Relaxed structures: Fd-3m HfW2(110) on F-43m AlSb(110)

2 cells of HfW2(110) on 3 of AlSb(110), with [001] along [1-1-2]; the film is strained by −0.1% and −0.1% in the plane and +0.1% along its normal. The learned potential PET-MAD placed the film on the substrate, for up to three pairs of terminations. DFT then relaxed up to 6 Å on each side of the interface, with the rest of the substrate held and the rest of the film rigid, and the same atoms of each slab alone.

The interface (33 Al, 20 Hf, 33 Sb and 40 W atoms), relaxed in r2SCAN+rVV10:
126
Lattice="4.3594 6.1652 0 -8.7189 6.1652 0 0 0 48" pbc="T T F"
Sb -2.184 1.735 6.559
Sb -6.543 7.9 6.559
Sb -2.184 7.9 6.559
Al -0.007 0.486 7.37
Al -4.366 6.652 7.37
Al -0.007 6.652 7.37
Al -2.177 3.056 8.887
Al -6.537 9.221 8.887
Al -2.177 9.221 8.887
Sb -4.357 4.606 9.026
Sb 0.002 4.606 9.026
Sb -4.357 10.772 9.026
Sb -2.178 1.57 11.14
Sb -6.538 7.736 11.14
Sb -2.178 7.736 11.14
Al -0.001 0.02 11.185
Al -4.36 6.186 11.185
Al -0.001 6.186 11.185
Al -2.18 3.083 13.342
Al 2.18 3.083 13.342
Sb -4.359 4.624 13.342
Sb 0 4.624 13.342
Al -2.18 9.248 13.342
Sb -4.359 10.789 13.342
Al 0 0 15.522
Sb -2.18 1.541 15.522
Al -4.359 6.165 15.522
Al 0 6.165 15.522
Sb -6.539 7.707 15.522
Sb -2.18 7.707 15.522
Al -2.18 3.083 17.702
Al 2.18 3.083 17.702
Sb -4.359 4.624 17.702
Sb 0 4.624 17.702
Al -2.18 9.248 17.702
Sb -4.359 10.789 17.702
Al 0 0 19.882
Sb -2.18 1.541 19.882
Al -4.359 6.165 19.882
Al 0 6.165 19.882
Sb -6.539 7.707 19.882
Sb -2.18 7.707 19.882
Al -2.18 3.083 22.061
Al 2.18 3.083 22.061
Sb -4.359 4.624 22.061
Sb 0 4.624 22.061
Al -2.18 9.248 22.061
Sb -4.359 10.789 22.061
Al -0.037 6.256 24.137
Sb -6.472 7.646 24.124
Al 0.002 0.058 24.249
Sb -2.242 7.701 24.22
Sb -2.212 1.573 24.311
Al -4.34 6.067 24.301
Al 2.354 3.372 25.942
Sb 0.002 4.503 26.088
Al -2.246 9.124 26.463
Sb -4.198 10.984 26.549
Sb -4.6 4.644 26.616
Al -2.025 2.903 26.659
Sb -2.821 7.114 28.237
Sb -6.002 8.384 28.234
Al -0.632 5.341 28.489
Sb 1.954 6.811 28.499
Al -7.879 6.605 28.678
Al -3.333 3.74 28.81
W -5.064 5.995 29.39
W -0.684 2.907 29.462
W -5.147 10.694 29.543
W -0.591 7.726 29.597
W -7.25 5.244 30.837
W -0.688 0.67 30.88
W -5.065 3.812 30.864
Hf -2.324 5.319 30.95
Hf -3.432 8.431 30.909
W -2.857 2.23 30.951
Hf 0.923 5.284 30.986
Hf -6.736 8.368 30.99
W -0.693 2.993 32.196
W -5.071 6.105 32.163
W -0.719 7.623 32.218
W -5.09 10.684 32.2
W -2.896 6.852 33.541
Hf -2.349 9.934 33.543
Hf -3.43 3.776 33.558
W 1.469 3.765 33.566
W -0.717 5.3 33.556
Hf -7.798 6.836 33.551
Hf 2.019 6.846 33.563
W -5.072 8.386 33.554
W -0.711 2.992 34.893
W -5.07 6.075 34.893
W -0.711 7.616 34.893
W -5.07 10.699 34.893
W -0.711 0.68 36.231
W -2.891 2.222 36.231
W -5.07 3.763 36.231
W -7.25 5.304 36.231
Hf -2.346 5.304 36.231
Hf 0.924 5.304 36.231
Hf -6.705 8.387 36.231
Hf -3.436 8.387 36.231
W -0.708 2.997 37.551
W -5.067 6.08 37.551
W -0.715 7.612 37.551
W -5.074 10.695 37.551
Hf -3.454 3.735 38.914
W 1.468 3.761 38.918
W -0.709 5.304 38.918
Hf -7.813 6.817 38.914
W -2.892 6.844 38.918
Hf 2.033 6.87 38.913
W -5.069 8.387 38.918
Hf -2.327 9.952 38.913
W -0.706 2.995 40.312
W -5.066 6.078 40.312
W -0.711 7.61 40.312
W -5.07 10.692 40.312
Hf -2.382 5.256 41.392
Hf 0.959 5.349 41.393
Hf -6.742 8.339 41.392
Hf -3.401 8.432 41.393
W -0.703 0.678 41.472
W -2.885 2.22 41.475
W -5.062 3.76 41.472
W -7.245 5.303 41.475

The strained slab of Fd-3m HfW2(110) alone (20 Hf and 40 W atoms), relaxed in r2SCAN+rVV10:
60
Lattice="4.3594 6.1652 0 -8.7189 6.1652 0 0 0 25.6" pbc="T T F"
W -0.626 3.108 6.926
W -4.99 6.194 6.927
W -0.784 7.512 6.928
W -5.149 10.598 6.927
W -0.708 0.686 8.003
W -2.888 2.229 8.003
W -5.067 3.769 8.003
W -7.246 5.31 8.003
Hf -2.343 5.312 8.144
Hf 0.925 5.31 8.144
Hf -6.702 8.395 8.144
Hf -3.433 8.393 8.143
W -0.708 2.999 9.395
W -5.068 6.082 9.396
W -0.708 7.622 9.397
W -5.068 10.705 9.396
Hf -3.436 3.765 10.734
Hf -7.796 6.848 10.735
Hf 2.019 6.857 10.735
Hf -2.34 9.939 10.735
W 1.471 3.77 10.778
W -0.709 5.311 10.778
W -2.888 6.852 10.778
W -5.067 8.394 10.778
W -0.708 2.999 12.089
W -5.068 6.082 12.089
W -0.708 7.623 12.089
W -5.068 10.706 12.089
W -0.708 0.687 13.427
W -2.888 2.229 13.427
W -5.068 3.77 13.427
W -7.247 5.311 13.427
Hf -2.343 5.311 13.427
Hf 0.927 5.311 13.427
Hf -6.702 8.394 13.427
Hf -3.433 8.394 13.427
W -0.705 3.004 14.747
W -5.064 6.087 14.747
W -0.712 7.619 14.747
W -5.072 10.701 14.747
Hf -3.451 3.742 16.11
W 1.471 3.768 16.114
W -0.707 5.311 16.114
Hf -7.811 6.824 16.11
W -2.889 6.851 16.114
Hf 2.035 6.877 16.109
W -5.066 8.394 16.114
Hf -2.324 9.959 16.109
W -0.704 3.002 17.508
W -5.063 6.085 17.508
W -0.708 7.617 17.508
W -5.068 10.699 17.508
Hf -2.38 5.263 18.588
Hf 0.961 5.356 18.589
Hf -6.739 8.346 18.588
Hf -3.398 8.439 18.589
W -0.7 0.685 18.668
W -2.883 2.227 18.671
W -5.06 3.767 18.668
W -7.242 5.31 18.671

The interface (33 Al, 20 Hf, 33 Sb and 40 W atoms), relaxed in r2SCAN+rVV10:
126
Lattice="4.3594 6.1652 0 -8.7189 6.1652 0 0 0 50.4" pbc="T T F"
Sb -2.184 1.735 7.352
Sb -6.543 7.9 7.352
Sb -2.184 7.9 7.352
Al -0.007 0.486 8.163
Al -4.366 6.652 8.163
Al -0.007 6.652 8.163
Al -2.177 3.056 9.68
Al -6.537 9.221 9.68
Al -2.177 9.221 9.68
Sb -4.357 4.606 9.819
Sb 0.002 4.606 9.819
Sb -4.357 10.772 9.819
Sb -2.178 1.57 11.933
Sb -6.538 7.736 11.933
Sb -2.178 7.736 11.933
Al -0.001 0.02 11.978
Al -4.36 6.186 11.978
Al -0.001 6.186 11.978
Al -2.18 3.083 14.136
Al 2.18 3.083 14.136
Sb -4.359 4.624 14.136
Sb 0 4.624 14.136
Al -2.18 9.248 14.136
Sb -4.359 10.789 14.136
Al 0 0 16.315
Sb -2.18 1.541 16.315
Al -4.359 6.165 16.315
Al 0 6.165 16.315
Sb -6.539 7.707 16.315
Sb -2.18 7.707 16.315
Al -2.18 3.083 18.495
Al 2.18 3.083 18.495
Sb -4.359 4.624 18.495
Sb 0 4.624 18.495
Al -2.18 9.248 18.495
Sb -4.359 10.789 18.495
Al 0 0 20.675
Sb -2.18 1.541 20.675
Al -4.359 6.165 20.675
Al 0 6.165 20.675
Sb -6.539 7.707 20.675
Sb -2.18 7.707 20.675
Al -2.18 3.083 22.854
Al 2.18 3.083 22.854
Sb -4.359 4.624 22.854
Sb 0 4.624 22.854
Al -2.18 9.248 22.854
Sb -4.359 10.789 22.854
Al -4.379 6.365 24.833
Sb 2.16 7.51 24.847
Al -0.059 6.065 25.142
Sb -6.606 7.752 25.068
Sb -2.16 7.762 25.105
Al -4.344 12.253 25.084
Sb -4.308 4.615 26.724
Al -2.135 3.081 26.762
Al -2.183 9.442 27.217
Al -6.398 9.154 27.345
Sb 0.015 4.495 27.398
Sb -4.425 10.949 27.43
Sb 1.677 7.992 29.009
Al -3.89 5.356 29.145
Sb -5.557 7.709 29.681
Sb -1.551 8.76 29.772
Al -1.158 4.682 29.89
Al 3.236 5.882 29.873
W -3.396 3.679 31.158
W -1.122 2.15 31.303
W -5.572 5.184 31.274
W -7.707 6.769 31.344
Hf 0.447 6.785 31.323
Hf 1.508 3.679 31.354
Hf -2.852 6.706 31.393
Hf -3.917 9.89 31.375
W -1.191 4.451 32.534
W 3.148 5.987 32.541
W -5.552 7.54 32.579
W -1.189 9.069 32.588
Hf -2.814 2.147 33.889
Hf 0.438 2.132 33.924
Hf -7.184 5.232 33.924
Hf -3.938 5.193 33.909
W 0.981 5.226 33.914
W -1.197 6.756 33.913
W -3.385 8.303 33.926
W -5.561 9.853 33.919
W -1.2 4.445 35.256
W 3.162 5.992 35.265
W -5.557 7.529 35.273
W -1.193 9.077 35.26
W -1.194 2.136 36.605
W -3.374 3.678 36.605
Hf 1.53 3.678 36.605
W -5.554 5.219 36.605
W -7.734 6.76 36.605
Hf -2.829 6.76 36.605
Hf 0.44 6.76 36.605
Hf -3.919 9.843 36.605
W -1.194 4.448 37.943
W 3.165 5.99 37.943
W -5.554 7.531 37.943
W -1.194 9.072 37.943
Hf -2.827 2.138 39.32
Hf 0.441 2.135 39.319
Hf -7.186 5.221 39.32
Hf -3.919 5.217 39.319
W 0.987 5.218 39.258
W -1.192 6.76 39.258
W -3.372 8.3 39.258
W -5.552 9.843 39.258
W -1.187 4.456 40.636
W 3.163 5.981 40.634
W -5.546 7.539 40.636
W -1.196 9.064 40.634
Hf 1.523 3.666 41.896
Hf -2.837 6.748 41.896
Hf 0.452 6.77 41.898
Hf -3.907 9.852 41.898
W -1.192 2.131 42.046
W -3.368 3.674 42.047
W -5.551 5.214 42.046
W -7.728 6.756 42.047
W -1.094 4.584 43.102
W 3.073 5.852 43.103
W -5.454 7.667 43.102
W -1.286 8.934 43.103

The strained slab of Fd-3m HfW2(110) alone (20 Hf and 40 W atoms), relaxed in r2SCAN+rVV10:
60
Lattice="4.3594 6.1652 0 -8.7189 6.1652 0 0 0 25.6" pbc="T T F"
W -1.206 2.114 6.92
W -3.385 3.656 6.92
W -5.566 5.196 6.92
W -7.745 6.738 6.92
Hf 1.479 3.599 6.992
Hf -2.881 6.681 6.992
Hf 0.469 6.794 6.992
Hf -3.891 9.877 6.992
W -1.218 4.41 8.129
W 3.165 5.983 8.129
W -5.577 7.493 8.129
W -1.195 9.066 8.129
Hf -2.825 2.137 9.487
Hf 0.412 2.091 9.487
Hf -7.184 5.22 9.487
Hf -3.947 5.174 9.487
W 0.973 5.197 9.485
W -1.206 6.738 9.486
W -3.386 8.279 9.485
W -5.566 9.821 9.486
W -1.205 4.429 10.845
W 3.152 5.965 10.845
W -5.564 7.511 10.845
W -1.208 9.048 10.845
W -1.206 2.114 12.174
W -3.386 3.655 12.174
Hf 1.518 3.656 12.174
W -5.566 5.197 12.174
W -7.745 6.738 12.174
Hf -2.841 6.738 12.174
Hf 0.429 6.738 12.174
Hf -3.931 9.821 12.174
W -1.206 4.426 13.512
W 3.153 5.968 13.512
W -5.566 7.509 13.512
W -1.206 9.05 13.512
W 0.976 5.195 14.827
W -1.204 6.738 14.827
W -3.384 8.278 14.827
W -5.564 9.82 14.827
Hf -2.839 2.116 14.888
Hf 0.429 2.112 14.888
Hf -7.198 5.199 14.888
Hf -3.931 5.195 14.888
W -1.199 4.434 16.205
W 3.152 5.959 16.203
W -5.558 7.517 16.205
W -1.208 9.041 16.203
Hf 1.511 3.643 17.465
Hf -2.849 6.726 17.465
Hf 0.44 6.748 17.467
Hf -3.919 9.83 17.467
W -1.204 2.109 17.614
W -3.38 3.651 17.616
W -5.563 5.191 17.614
W -7.739 6.734 17.616
W -1.106 4.562 18.671
W 3.061 5.829 18.671
W -5.466 7.645 18.671
W -1.298 8.912 18.671

The strained slab of Fd-3m HfW2(110) alone (20 Hf and 40 W atoms), relaxed in r2SCAN+rVV10:
60
Lattice="4.3594 6.1652 0 -8.7189 6.1652 0 0 0 25.92" pbc="T T F"
W -0.199 6.764 6.496
W -4.559 9.846 6.497
W 1.94 2.883 7.606
W -0.214 4.404 7.604
W -2.419 5.964 7.604
W -4.572 7.487 7.606
Hf -2.977 2.837 7.699
Hf -7.336 5.919 7.699
Hf 2.46 5.902 7.718
Hf -1.899 8.985 7.718
W -0.197 2.144 8.866
W -4.556 5.227 8.866
W -0.23 6.722 8.982
W -4.589 9.805 8.982
Hf -1.856 4.422 10.257
Hf 1.404 4.408 10.281
W 4.141 5.975 10.284
Hf -6.216 7.504 10.257
Hf -2.956 7.49 10.28
W 1.969 7.511 10.284
W -0.219 9.057 10.284
W -2.391 10.593 10.284
W -0.213 2.122 11.612
W -4.572 5.204 11.612
W -0.221 6.734 11.637
W -4.581 9.816 11.637
Hf -2.942 2.886 12.961
W 1.962 2.886 12.961
W -0.218 4.427 12.961
Hf -7.302 5.968 12.961
W -2.397 5.968 12.961
Hf 2.507 5.968 12.961
W -4.577 7.51 12.961
Hf -1.852 9.051 12.961
W -0.214 2.121 14.292
W -4.573 5.204 14.292
W -0.215 6.743 14.284
W -4.574 9.825 14.284
Hf 1.399 4.398 15.649
W 4.149 5.997 15.629
Hf -2.96 7.481 15.649
W 1.989 7.523 15.627
W -0.21 9.08 15.629
W -2.371 10.605 15.627
Hf -1.851 4.428 15.671
Hf -6.21 7.511 15.671
W -0.211 6.746 16.919
W -4.571 9.829 16.919
W -0.21 2.121 17.088
W -4.57 5.204 17.088
Hf -2.978 2.833 18.192
Hf -7.338 5.916 18.192
Hf 2.462 5.902 18.201
Hf -1.897 8.985 18.201
W 1.943 2.881 18.309
W -0.209 4.403 18.308
W -2.417 5.964 18.309
W -4.568 7.486 18.308
W -0.186 6.78 19.381
W -4.546 9.863 19.381
